Relaxed structures from a DFT study of ClF3 adsorbed on TiN(111), with a full layer of O in the places of the next N

They can include metastable forms and reference structures, such as a clean host or a free molecule. Learned potentials proposed many of the starting structures, and made any amorphous part.

A slab (ClF3N36O24Ti48), relaxed in r2SCAN+rVV10 with the first 48 atoms held:
112
Lattice="10.3475 0 0 -5.1737 8.9612 0 0 0 30" pbc="T T F"
O 1.725 0 5
O 6.898 0 5
O -0.862 1.494 5
O 4.311 1.494 5
O 1.725 2.987 5
O 6.898 2.987 5
O -0.862 4.481 5
O 4.311 4.481 5
O -3.449 5.974 5
O 1.725 5.974 5
O -0.862 7.468 5
O 4.311 7.468 5
Ti 3.449 0 5.95
Ti 8.623 0 5.95
Ti 0.862 1.494 5.95
Ti 6.036 1.494 5.95
Ti -1.725 2.987 5.95
Ti 3.449 2.987 5.95
Ti 0.862 4.481 5.95
Ti 6.036 4.481 5.95
Ti -1.725 5.974 5.95
Ti 3.449 5.974 5.95
Ti -4.311 7.468 5.95
Ti 0.862 7.468 5.95
N 0 0 7.17
N 5.174 0 7.17
N 2.587 1.494 7.17
N 7.761 1.494 7.17
N 0 2.987 7.17
N 5.174 2.987 7.17
N -2.587 4.481 7.17
N 2.587 4.481 7.17
N 0 5.974 7.17
N 5.174 5.974 7.17
N -2.587 7.468 7.17
N 2.587 7.468 7.17
Ti 1.725 0 8.389
Ti 6.898 0 8.389
Ti -0.862 1.494 8.389
Ti 4.311 1.494 8.389
Ti 1.725 2.987 8.389
Ti 6.898 2.987 8.389
Ti -0.862 4.481 8.389
Ti 4.311 4.481 8.389
Ti -3.449 5.974 8.389
Ti 1.725 5.974 8.389
Ti -0.862 7.468 8.389
Ti 4.311 7.468 8.389
N 3.449 0.003 9.609
N 8.623 0.001 9.608
N 0.863 1.496 9.611
N 6.036 1.495 9.61
N -1.724 2.988 9.609
N 3.449 2.99 9.611
N 0.863 4.482 9.608
N 6.038 4.482 9.608
N -1.723 5.976 9.609
N 3.451 5.975 9.61
N -4.31 7.469 9.61
N 0.863 7.469 9.609
Ti -0.002 0.002 10.812
Ti 5.172 0.001 10.819
Ti 2.588 1.497 10.821
Ti 7.761 1.492 10.818
Ti 0.001 2.994 10.824
Ti 5.177 2.992 10.813
Ti -2.585 4.483 10.821
Ti 2.584 4.485 10.823
Ti 0.003 5.974 10.821
Ti 5.18 5.975 10.819
Ti -2.582 7.471 10.82
Ti 2.588 7.47 10.819
N 1.727 0.002 12.059
N 6.903 0.006 12.055
N -0.861 1.494 12.058
N 4.312 1.494 12.06
N 1.728 2.987 12.061
N 6.899 2.99 12.058
N -0.86 4.481 12.059
N 4.314 4.481 12.059
N 1.727 5.975 12.059
N 6.894 5.976 12.056
N -0.864 7.476 12.057
N 4.312 7.471 12.058
Ti 3.463 0.003 13.335
Ti 8.63 0.014 13.313
Ti 0.87 1.508 13.305
Ti 6.044 1.507 13.301
Ti -1.716 3.006 13.307
Ti 3.454 3.002 13.305
Ti 0.871 4.486 13.299
Ti 6.043 4.496 13.312
Ti -1.722 5.983 13.271
Ti 3.449 5.988 13.307
Ti -4.303 7.478 13.302
Ti 0.872 7.48 13.275
O 5.176 0.006 14.221
O 10.347 0 14.224
O 2.59 1.49 14.225
O 7.762 1.494 14.225
O -0.005 2.982 14.223
O 5.176 2.989 14.225
O 2.595 4.485 14.224
O 7.76 4.48 14.229
O -0.001 5.981 14.243
O 5.174 5.976 14.226
O -2.589 7.472 14.222
O 2.589 7.471 14.228
F 0.762 4.492 16.767
Cl -0.054 6.024 16.768
F -0.87 7.551 16.843
F -0.055 5.981 18.392

A slab (ClF3N36O24Ti48), relaxed in r2SCAN+rVV10 with the first 48 atoms held:
112
Lattice="10.3475 0 0 -5.1737 8.9612 0 0 0 30" pbc="T T F"
O 1.725 0 5
O 6.898 0 5
O -0.862 1.494 5
O 4.311 1.494 5
O 1.725 2.987 5
O 6.898 2.987 5
O -0.862 4.481 5
O 4.311 4.481 5
O -3.449 5.974 5
O 1.725 5.974 5
O -0.862 7.468 5
O 4.311 7.468 5
Ti 3.449 0 5.95
Ti 8.623 0 5.95
Ti 0.862 1.494 5.95
Ti 6.036 1.494 5.95
Ti -1.725 2.987 5.95
Ti 3.449 2.987 5.95
Ti 0.862 4.481 5.95
Ti 6.036 4.481 5.95
Ti -1.725 5.974 5.95
Ti 3.449 5.974 5.95
Ti -4.311 7.468 5.95
Ti 0.862 7.468 5.95
N 0 0 7.17
N 5.174 0 7.17
N 2.587 1.494 7.17
N 7.761 1.494 7.17
N 0 2.987 7.17
N 5.174 2.987 7.17
N -2.587 4.481 7.17
N 2.587 4.481 7.17
N 0 5.974 7.17
N 5.174 5.974 7.17
N -2.587 7.468 7.17
N 2.587 7.468 7.17
Ti 1.725 0 8.389
Ti 6.898 0 8.389
Ti -0.862 1.494 8.389
Ti 4.311 1.494 8.389
Ti 1.725 2.987 8.389
Ti 6.898 2.987 8.389
Ti -0.862 4.481 8.389
Ti 4.311 4.481 8.389
Ti -3.449 5.974 8.389
Ti 1.725 5.974 8.389
Ti -0.862 7.468 8.389
Ti 4.311 7.468 8.389
N 3.45 0.001 9.609
N 8.625 0.002 9.609
N 0.864 1.495 9.609
N 6.036 1.494 9.609
N -1.724 2.987 9.61
N 3.449 2.99 9.61
N 0.863 4.483 9.609
N 6.036 4.481 9.61
N -1.725 5.974 9.609
N 3.45 5.977 9.61
N -4.31 7.469 9.609
N 0.863 7.469 9.609
Ti 0.005 0.004 10.819
Ti 5.175 0.003 10.822
Ti 2.591 1.495 10.821
Ti 7.759 1.494 10.822
Ti 0.001 2.99 10.814
Ti 5.175 2.986 10.822
Ti -2.587 4.481 10.819
Ti 2.587 4.487 10.818
Ti 0 5.978 10.82
Ti 5.176 5.976 10.814
Ti -2.584 7.469 10.82
Ti 2.586 7.472 10.821
N 1.722 0.002 12.058
N 6.902 0.003 12.059
N -0.86 1.496 12.058
N 4.312 1.498 12.059
N 1.724 2.99 12.058
N 6.901 2.991 12.058
N -0.86 4.482 12.058
N 4.313 4.484 12.058
N -3.449 5.977 12.058
N 1.728 5.973 12.058
N -0.861 7.469 12.058
N 4.314 7.469 12.058
Ti 3.451 0.014 13.285
Ti 8.623 0.014 13.311
Ti 0.869 1.506 13.311
Ti 6.043 1.505 13.288
Ti -1.721 3 13.302
Ti 3.461 2.994 13.31
Ti 0.869 4.497 13.31
Ti 6.045 4.49 13.303
Ti -1.716 5.99 13.305
Ti 3.457 5.986 13.311
Ti -4.301 7.481 13.308
Ti 0.873 7.476 13.284
O 0 0.002 14.224
O 2.582 1.504 14.217
O 7.764 1.494 14.228
O 0.001 2.989 14.225
O 5.172 2.991 14.228
O -2.586 4.483 14.226
O 2.589 4.481 14.224
O -0.004 5.973 14.226
O 5.175 5.976 14.225
O -2.586 7.464 14.226
O 2.598 7.469 14.217
O -0.002 8.957 14.25
Cl -0.347 8.344 16.748
F 3.33 0.249 16.797
F 1.134 7.448 16.776
F -0.6 7.896 18.289

A slab (ClF3N36O24Ti48), relaxed in r2SCAN+rVV10 with the first 48 atoms held:
112
Lattice="10.3475 0 0 -5.1737 8.9612 0 0 0 30" pbc="T T F"
O 1.725 0 5
O 6.898 0 5
O -0.862 1.494 5
O 4.311 1.494 5
O 1.725 2.987 5
O 6.898 2.987 5
O -0.862 4.481 5
O 4.311 4.481 5
O -3.449 5.974 5
O 1.725 5.974 5
O -0.862 7.468 5
O 4.311 7.468 5
Ti 3.449 0 5.95
Ti 8.623 0 5.95
Ti 0.862 1.494 5.95
Ti 6.036 1.494 5.95
Ti -1.725 2.987 5.95
Ti 3.449 2.987 5.95
Ti 0.862 4.481 5.95
Ti 6.036 4.481 5.95
Ti -1.725 5.974 5.95
Ti 3.449 5.974 5.95
Ti -4.311 7.468 5.95
Ti 0.862 7.468 5.95
N 0 0 7.17
N 5.174 0 7.17
N 2.587 1.494 7.17
N 7.761 1.494 7.17
N 0 2.987 7.17
N 5.174 2.987 7.17
N -2.587 4.481 7.17
N 2.587 4.481 7.17
N 0 5.974 7.17
N 5.174 5.974 7.17
N -2.587 7.468 7.17
N 2.587 7.468 7.17
Ti 1.725 0 8.389
Ti 6.898 0 8.389
Ti -0.862 1.494 8.389
Ti 4.311 1.494 8.389
Ti 1.725 2.987 8.389
Ti 6.898 2.987 8.389
Ti -0.862 4.481 8.389
Ti 4.311 4.481 8.389
Ti -3.449 5.974 8.389
Ti 1.725 5.974 8.389
Ti -0.862 7.468 8.389
Ti 4.311 7.468 8.389
N 3.449 0.001 9.609
N 8.625 0.002 9.611
N 0.862 1.496 9.609
N 6.036 1.494 9.609
N -1.724 2.99 9.61
N 3.45 2.988 9.609
N 0.863 4.483 9.611
N 6.036 4.481 9.609
N -1.724 5.976 9.608
N 3.451 5.976 9.609
N -4.311 7.469 9.608
N 0.864 7.469 9.609
Ti 0.005 0.003 10.823
Ti 5.176 0.001 10.819
Ti 2.586 1.495 10.82
Ti 7.76 1.498 10.812
Ti 0 2.99 10.819
Ti 5.173 2.986 10.821
Ti -2.585 4.486 10.823
Ti 2.591 4.483 10.812
Ti -0.001 5.98 10.822
Ti 5.177 5.978 10.823
Ti -2.587 7.468 10.82
Ti 2.59 7.469 10.818
N 1.722 0.006 12.058
N 6.898 0.001 12.059
N -0.861 1.496 12.059
N 4.316 1.501 12.054
N 1.726 2.987 12.059
N 6.901 2.988 12.059
N -0.86 4.48 12.058
N 4.311 4.484 12.059
N -3.448 5.977 12.06
N 1.726 5.977 12.059
N -0.856 7.468 12.058
N 4.309 7.469 12.058
Ti 3.457 0.014 13.263
Ti 8.63 0.011 13.301
Ti 0.876 1.499 13.329
Ti 6.042 1.508 13.308
Ti -1.719 3.001 13.305
Ti 3.458 3 13.306
Ti 0.868 4.492 13.302
Ti 6.046 4.498 13.301
Ti -1.72 5.983 13.291
Ti 3.459 5.987 13.307
Ti -4.306 7.477 13.29
Ti 0.86 7.482 13.327
O 5.176 0.004 14.225
O 10.342 0.006 14.218
O 2.589 1.498 14.226
O 7.76 1.494 14.224
O 0.002 2.985 14.225
O 5.174 2.987 14.227
O -2.586 4.48 14.229
O 2.588 4.481 14.224
O 0.007 5.973 14.219
O 5.172 5.974 14.229
O -2.584 7.471 14.247
O 2.584 7.469 14.225
F -0.75 7.193 16.802
Cl -2.257 8.04 16.756
F -3.75 8.915 16.794
F -2.018 8.465 18.304

A slab (ClF3N36O24Ti48), relaxed in r2SCAN+rVV10 with the first 48 atoms held:
112
Lattice="10.3475 0 0 -5.1737 8.9612 0 0 0 30" pbc="T T F"
O 1.725 0 5
O 6.898 0 5
O -0.862 1.494 5
O 4.311 1.494 5
O 1.725 2.987 5
O 6.898 2.987 5
O -0.862 4.481 5
O 4.311 4.481 5
O -3.449 5.974 5
O 1.725 5.974 5
O -0.862 7.468 5
O 4.311 7.468 5
Ti 3.449 0 5.95
Ti 8.623 0 5.95
Ti 0.862 1.494 5.95
Ti 6.036 1.494 5.95
Ti -1.725 2.987 5.95
Ti 3.449 2.987 5.95
Ti 0.862 4.481 5.95
Ti 6.036 4.481 5.95
Ti -1.725 5.974 5.95
Ti 3.449 5.974 5.95
Ti -4.311 7.468 5.95
Ti 0.862 7.468 5.95
N 0 0 7.17
N 5.174 0 7.17
N 2.587 1.494 7.17
N 7.761 1.494 7.17
N 0 2.987 7.17
N 5.174 2.987 7.17
N -2.587 4.481 7.17
N 2.587 4.481 7.17
N 0 5.974 7.17
N 5.174 5.974 7.17
N -2.587 7.468 7.17
N 2.587 7.468 7.17
Ti 1.725 0 8.389
Ti 6.898 0 8.389
Ti -0.862 1.494 8.389
Ti 4.311 1.494 8.389
Ti 1.725 2.987 8.389
Ti 6.898 2.987 8.389
Ti -0.862 4.481 8.389
Ti 4.311 4.481 8.389
Ti -3.449 5.974 8.389
Ti 1.725 5.974 8.389
Ti -0.862 7.468 8.389
Ti 4.311 7.468 8.389
N 3.45 0.001 9.611
N 8.623 0.002 9.609
N 0.864 1.495 9.609
N 6.036 1.495 9.609
N -1.724 2.989 9.608
N 3.451 2.988 9.608
N 0.863 4.482 9.61
N 6.037 4.482 9.61
N -1.724 5.976 9.611
N 3.45 5.975 9.609
N -4.31 7.469 9.608
N 0.862 7.469 9.608
Ti 0.004 0.001 10.818
Ti 5.178 0.001 10.822
Ti 2.589 1.499 10.818
Ti 7.762 1.499 10.819
Ti -0.001 2.989 10.821
Ti 5.173 2.989 10.821
Ti -2.583 4.481 10.819
Ti 2.59 4.481 10.817
Ti 0.002 5.979 10.821
Ti 5.176 5.98 10.82
Ti -2.589 7.47 10.82
Ti 2.585 7.47 10.815
N 1.724 0 12.061
N 6.896 0.001 12.058
N -0.86 1.499 12.055
N 4.312 1.497 12.06
N 1.727 2.99 12.058
N 6.9 2.989 12.06
N -0.862 4.483 12.059
N 4.313 4.481 12.057
N -3.449 5.979 12.061
N 1.724 5.978 12.058
N -0.859 7.47 12.06
N 4.318 7.469 12.055
Ti 3.456 0.014 13.298
Ti 8.626 0.015 13.273
Ti 0.869 1.505 13.297
Ti 6.047 1.506 13.306
Ti -1.718 2.999 13.308
Ti 3.456 2.998 13.309
Ti 0.869 4.49 13.298
Ti 6.044 4.492 13.299
Ti -1.716 5.984 13.3
Ti 3.453 5.981 13.289
Ti -4.305 7.481 13.33
Ti 0.871 7.481 13.32
O 5.175 0 14.228
O 10.345 0.003 14.227
O 2.587 1.497 14.228
O 7.765 1.494 14.23
O 0 2.987 14.23
O 5.173 2.988 14.229
O -2.586 4.481 14.228
O 2.588 4.482 14.228
O 0.003 5.977 14.228
O 5.171 5.977 14.224
O -2.587 7.469 14.227
O 2.592 7.467 14.22
F 3.406 6.367 16.831
F 5.436 7.47 16.898
Cl 3.784 7.928 17.006
F 2.104 8.257 17.093

A slab (ClF3N36O24Ti48), relaxed in r2SCAN+rVV10 with the first 48 atoms held:
112
Lattice="10.3475 0 0 -5.1737 8.9612 0 0 0 30" pbc="T T F"
O 1.725 0 5
O 6.898 0 5
O -0.862 1.494 5
O 4.311 1.494 5
O 1.725 2.987 5
O 6.898 2.987 5
O -0.862 4.481 5
O 4.311 4.481 5
O -3.449 5.974 5
O 1.725 5.974 5
O -0.862 7.468 5
O 4.311 7.468 5
Ti 3.449 0 5.95
Ti 8.623 0 5.95
Ti 0.862 1.494 5.95
Ti 6.036 1.494 5.95
Ti -1.725 2.987 5.95
Ti 3.449 2.987 5.95
Ti 0.862 4.481 5.95
Ti 6.036 4.481 5.95
Ti -1.725 5.974 5.95
Ti 3.449 5.974 5.95
Ti -4.311 7.468 5.95
Ti 0.862 7.468 5.95
N 0 0 7.17
N 5.174 0 7.17
N 2.587 1.494 7.17
N 7.761 1.494 7.17
N 0 2.987 7.17
N 5.174 2.987 7.17
N -2.587 4.481 7.17
N 2.587 4.481 7.17
N 0 5.974 7.17
N 5.174 5.974 7.17
N -2.587 7.468 7.17
N 2.587 7.468 7.17
Ti 1.725 0 8.389
Ti 6.898 0 8.389
Ti -0.862 1.494 8.389
Ti 4.311 1.494 8.389
Ti 1.725 2.987 8.389
Ti 6.898 2.987 8.389
Ti -0.862 4.481 8.389
Ti 4.311 4.481 8.389
Ti -3.449 5.974 8.389
Ti 1.725 5.974 8.389
Ti -0.862 7.468 8.389
Ti 4.311 7.468 8.389
N 3.45 0.013 9.611
N 8.626 0 9.614
N 0.87 1.496 9.612
N 6.033 1.503 9.611
N 3.449 2.99 9.604
N 8.606 2.989 9.603
N 0.871 4.479 9.611
N 6.033 4.476 9.613
N -1.721 5.979 9.614
N 3.452 5.963 9.613
N -4.299 7.486 9.6
N 0.873 7.455 9.599
Ti 0.024 0.015 10.831
Ti 7.749 1.498 10.81
Ti -0.039 2.99 10.767
Ti 7.751 4.485 10.815
Ti 0.026 5.965 10.828
Ti 5.204 6.013 10.765
Ti 2.595 7.443 10.819
Ti -2.577 7.502 10.817
Ti 0.028 8.933 10.761
Ti 2.611 1.54 10.877
Ti 5.129 2.997 10.869
Ti 2.613 4.446 10.876
N 4.354 1.43 11.992
N 1.661 2.991 12.005
N 4.351 4.544 12.002
N -0.854 7.463 12.049
N 1.73 8.955 12.048
N 1.731 0.009 12.063
N 9.478 1.502 12.057
N 6.887 2.99 12.061
N -0.87 4.481 12.056
N -3.449 5.985 12.051
N 1.727 5.978 12.056
N 4.32 7.476 12.051
Ti 3.457 0.092 13.245
Ti 0.914 4.449 13.225
Ti 3.465 5.926 13.218
Ti 0.946 1.552 13.258
Ti 5.934 1.551 13.279
Ti -1.699 2.998 13.325
Ti 5.924 4.431 13.297
Ti -4.312 7.468 13.325
Ti 0.867 7.484 13.318
Ti 8.622 0.023 13.386
Ti -1.726 5.979 13.39
O 5.184 0.006 14.212
O 10.337 0.001 14.205
O 7.755 1.488 14.204
O -0.005 2.989 14.217
O 5.136 2.975 14.248
O -2.592 4.492 14.2
O -0.014 5.983 14.205
O 5.185 5.975 14.221
O -2.579 7.458 14.207
O 2.591 7.489 14.204
O 2.633 1.512 14.3
O 2.607 4.486 14.325
Ti 3.253 3.069 15.331
F 1.883 2.915 16.422
F 4.36 3.732 16.603
Cl 4.547 1.353 17.003
F -0.831 8.688 16.951

A slab (ClF3N36O24Ti48), relaxed in r2SCAN+rVV10 with the first 48 atoms held:
112
Lattice="10.3475 0 0 -5.1737 8.9612 0 0 0 30" pbc="T T F"
O 1.725 0 5
O 6.898 0 5
O -0.862 1.494 5
O 4.311 1.494 5
O 1.725 2.987 5
O 6.898 2.987 5
O -0.862 4.481 5
O 4.311 4.481 5
O -3.449 5.974 5
O 1.725 5.974 5
O -0.862 7.468 5
O 4.311 7.468 5
Ti 3.449 0 5.95
Ti 8.623 0 5.95
Ti 0.862 1.494 5.95
Ti 6.036 1.494 5.95
Ti -1.725 2.987 5.95
Ti 3.449 2.987 5.95
Ti 0.862 4.481 5.95
Ti 6.036 4.481 5.95
Ti -1.725 5.974 5.95
Ti 3.449 5.974 5.95
Ti -4.311 7.468 5.95
Ti 0.862 7.468 5.95
N 0 0 7.17
N 5.174 0 7.17
N 2.587 1.494 7.17
N 7.761 1.494 7.17
N 0 2.987 7.17
N 5.174 2.987 7.17
N -2.587 4.481 7.17
N 2.587 4.481 7.17
N 0 5.974 7.17
N 5.174 5.974 7.17
N -2.587 7.468 7.17
N 2.587 7.468 7.17
Ti 1.725 0 8.389
Ti 6.898 0 8.389
Ti -0.862 1.494 8.389
Ti 4.311 1.494 8.389
Ti 1.725 2.987 8.389
Ti 6.898 2.987 8.389
Ti -0.862 4.481 8.389
Ti 4.311 4.481 8.389
Ti -3.449 5.974 8.389
Ti 1.725 5.974 8.389
Ti -0.862 7.468 8.389
Ti 4.311 7.468 8.389
N 8.639 0.014 9.606
N 0.861 1.494 9.615
N 6.038 1.497 9.617
N -1.71 2.978 9.607
N 3.454 3.008 9.606
N 0.863 4.483 9.611
N 6.02 4.489 9.606
N -1.721 5.981 9.614
N 3.45 5.972 9.615
N -4.31 7.469 9.611
N 0.846 7.46 9.607
N -1.722 8.944 9.607
Ti 2.62 1.499 10.738
Ti 7.748 4.462 10.736
Ti 2.575 7.497 10.736
Ti 7.789 1.496 10.832
Ti 5.165 3.014 10.831
Ti -0.008 8.944 10.829
Ti 0.024 3.014 10.879
Ti 2.559 4.492 10.875
Ti 0.011 5.947 10.879
Ti 5.184 6.009 10.881
Ti -2.617 7.466 10.877
Ti -5.149 8.943 10.874
N 1.767 0.056 12.006
N 1.767 2.934 12.004
N -0.927 4.478 12.006
N 6.927 5.915 12.007
N 1.751 6.038 12.006
N 4.245 7.477 12.004
N 6.899 0.002 12.051
N -0.856 1.498 12.062
N 4.314 1.496 12.055
N 6.898 2.988 12.054
N 4.31 4.488 12.064
N -0.865 7.466 12.064
Ti 0.903 1.496 13.191
Ti -1.683 3.049 13.25
Ti -1.743 5.946 13.192
Ti 3.428 6.013 13.192
Ti 3.491 8.912 13.248
Ti 3.389 3.005 13.258
Ti 6.061 4.544 13.259
Ti 0.888 7.422 13.259
Ti -1.782 8.96 13.259
Ti 6.019 1.503 13.447
O 5.181 0.012 14.196
O 2.583 1.496 14.228
O 7.751 1.493 14.2
O 5.178 2.979 14.199
O -2.586 4.485 14.228
O 2.589 7.467 14.227
O 0.003 0.002 14.325
O 0.002 2.991 14.325
O 2.584 4.484 14.333
O 0 5.977 14.333
O 5.174 5.978 14.332
O -2.589 7.471 14.333
Ti 0.859 4.484 14.97
Ti -4.313 7.473 14.97
Cl 7.968 1.425 16.607
F 0.858 4.479 16.718
F -4.312 7.474 16.718
F 8.144 1.374 18.251

A slab (ClF3N36O24Ti48), relaxed in rev-vdW-DF2 with the first 48 atoms held:
112
Lattice="10.362 0 0 -5.181 8.9737 0 0 0 30.042" pbc="T T F"
O 1.727 0 5.007
O 6.908 0 5.007
O -0.863 1.496 5.007
O 4.317 1.496 5.007
O 1.727 2.991 5.007
O 6.908 2.991 5.007
O -0.863 4.487 5.007
O 4.317 4.487 5.007
O -3.454 5.982 5.007
O 1.727 5.982 5.007
O -0.863 7.479 5.007
O 4.317 7.479 5.007
Ti 3.454 0 5.958
Ti 8.635 0 5.958
Ti 0.863 1.496 5.958
Ti 6.045 1.496 5.958
Ti -1.727 2.991 5.958
Ti 3.454 2.991 5.958
Ti 0.863 4.487 5.958
Ti 6.045 4.487 5.958
Ti -1.727 5.982 5.958
Ti 3.454 5.982 5.958
Ti -4.317 7.479 5.958
Ti 0.863 7.479 5.958
N 0 0 7.18
N 5.181 0 7.18
N 2.591 1.496 7.18
N 7.772 1.496 7.18
N 0 2.991 7.18
N 5.181 2.991 7.18
N -2.591 4.487 7.18
N 2.591 4.487 7.18
N 0 5.982 7.18
N 5.181 5.982 7.18
N -2.591 7.479 7.18
N 2.591 7.479 7.18
Ti 1.727 0 8.401
Ti 6.908 0 8.401
Ti -0.863 1.496 8.401
Ti 4.317 1.496 8.401
Ti 1.727 2.991 8.401
Ti 6.908 2.991 8.401
Ti -0.863 4.487 8.401
Ti 4.317 4.487 8.401
Ti -3.454 5.982 8.401
Ti 1.727 5.982 8.401
Ti -0.863 7.479 8.401
Ti 4.317 7.479 8.401
N 3.454 0.003 9.622
N 8.635 0.001 9.622
N 0.864 1.498 9.623
N 6.044 1.496 9.623
N -1.726 2.992 9.621
N 3.454 2.994 9.623
N 0.864 4.489 9.621
N 6.046 4.489 9.621
N -1.725 5.984 9.621
N 3.456 5.984 9.622
N -4.316 7.48 9.622
N 0.864 7.479 9.622
Ti 0 0.002 10.828
Ti 5.181 0.001 10.835
Ti 2.591 1.5 10.835
Ti 7.772 1.497 10.833
Ti 0.001 2.998 10.838
Ti 5.184 2.996 10.829
Ti -2.587 4.49 10.835
Ti 2.589 4.492 10.838
Ti 0.002 5.985 10.836
Ti 5.185 5.985 10.835
Ti -2.586 7.481 10.836
Ti 2.591 7.48 10.834
N 1.728 0.002 12.073
N 6.912 0.006 12.07
N -0.862 1.496 12.072
N 4.318 1.497 12.074
N 1.73 2.99 12.074
N 6.909 2.994 12.072
N -0.861 4.487 12.073
N 4.32 4.488 12.073
N 1.73 5.984 12.073
N 6.904 5.985 12.07
N -0.864 7.486 12.072
N 4.318 7.481 12.072
Ti 3.466 0.003 13.343
Ti 8.639 0.01 13.323
Ti 0.869 1.509 13.325
Ti 6.051 1.507 13.322
Ti -1.72 3.008 13.325
Ti 3.458 3.005 13.325
Ti 0.871 4.492 13.31
Ti 6.053 4.5 13.323
Ti -1.724 5.991 13.291
Ti 3.454 5.995 13.325
Ti -4.31 7.488 13.323
Ti 0.871 7.489 13.295
O 0 0 14.25
O 5.184 0.006 14.247
O -0.005 2.986 14.247
O 2.598 4.491 14.249
O -2.593 7.482 14.247
O 2.593 1.494 14.251
O 7.772 1.497 14.251
O 5.183 2.993 14.25
O -2.59 4.487 14.255
O 0 5.987 14.278
O 5.181 5.985 14.252
O 2.592 7.48 14.254
F 0.793 4.441 16.809
Cl -0.043 5.989 16.823
F -0.876 7.534 16.867
F -0.059 5.949 18.479

A slab (ClF3N36O24Ti48), relaxed in vdW-DF2 with the first 48 atoms held:
112
Lattice="10.6041 0 0 -5.3021 9.1834 0 0 0 30.744" pbc="T T F"
O 1.768 0 5.124
O 7.069 0 5.124
O -0.883 1.531 5.124
O 4.418 1.531 5.124
O 1.768 3.061 5.124
O 7.069 3.061 5.124
O -0.883 4.592 5.124
O 4.418 4.592 5.124
O -3.535 6.122 5.124
O 1.768 6.122 5.124
O -0.883 7.653 5.124
O 4.418 7.653 5.124
Ti 3.534 0 6.098
Ti 8.837 0 6.098
Ti 0.883 1.531 6.098
Ti 6.186 1.531 6.098
Ti -1.768 3.061 6.098
Ti 3.534 3.061 6.098
Ti 0.883 4.592 6.098
Ti 6.186 4.592 6.098
Ti -1.768 6.122 6.098
Ti 3.534 6.122 6.098
Ti -4.418 7.653 6.098
Ti 0.883 7.653 6.098
N 0 0 7.348
N 5.302 0 7.348
N 2.651 1.531 7.348
N 7.953 1.531 7.348
N 0 3.061 7.348
N 5.302 3.061 7.348
N -2.651 4.592 7.348
N 2.651 4.592 7.348
N 0 6.122 7.348
N 5.302 6.122 7.348
N -2.651 7.653 7.348
N 2.651 7.653 7.348
Ti 1.768 0 8.597
Ti 7.069 0 8.597
Ti -0.883 1.531 8.597
Ti 4.418 1.531 8.597
Ti 1.768 3.061 8.597
Ti 7.069 3.061 8.597
Ti -0.883 4.592 8.597
Ti 4.418 4.592 8.597
Ti -3.535 6.122 8.597
Ti 1.768 6.122 8.597
Ti -0.883 7.653 8.597
Ti 4.418 7.653 8.597
N 3.534 0.003 9.832
N 8.837 0.001 9.83
N 0.885 4.593 9.832
N 6.187 4.594 9.83
N 0.884 1.534 9.853
N 6.185 1.532 9.852
N -1.766 3.062 9.852
N 3.535 3.063 9.854
N -1.766 6.125 9.852
N 3.536 6.123 9.852
N -4.416 7.654 9.852
N 0.884 7.654 9.853
Ti 5.269 0.003 11.09
Ti 10.572 0.001 11.081
Ti 2.667 1.508 11.093
Ti 7.97 1.503 11.085
Ti 0.015 3.096 11.098
Ti 5.322 3.094 11.085
Ti 2.618 4.599 11.095
Ti 7.924 4.595 11.086
Ti 0.018 6.098 11.089
Ti 5.323 6.097 11.086
Ti -2.631 7.686 11.093
Ti 2.668 7.683 11.09
N 7.087 0.004 12.346
N 7.065 3.074 12.348
N 4.435 4.592 12.349
N 7.06 6.111 12.348
N 4.413 7.666 12.348
N 1.781 0.001 12.351
N 4.414 1.52 12.353
N 9.715 1.518 12.351
N 1.762 3.075 12.356
N -0.868 4.593 12.352
N 1.762 6.111 12.354
N -0.892 7.672 12.352
Ti -1.764 6.123 13.546
Ti 0.895 7.655 13.548
Ti 0.89 1.539 13.569
Ti 6.188 1.54 13.567
Ti -1.762 3.071 13.572
Ti 3.541 3.065 13.567
Ti 3.537 6.133 13.571
Ti -4.413 7.662 13.567
Ti 8.841 0.011 13.8
Ti 0.904 4.579 13.796
Ti 6.19 4.603 13.8
Ti -1.756 9.181 13.836
O 5.297 0.005 14.562
O 2.661 1.516 14.569
O 7.959 1.52 14.564
O -0.005 3.068 14.557
O 5.316 3.077 14.563
O 2.654 4.6 14.558
O 7.94 4.592 14.567
O 0.002 6.121 14.587
O 5.311 6.113 14.565
O -2.648 7.665 14.56
O 2.661 7.669 14.566
O 5.288 9.181 14.564
F 0.874 4.623 17.04
Cl -0.046 6.196 17.152
F -0.961 7.762 17.181
F -0.013 6.139 18.885
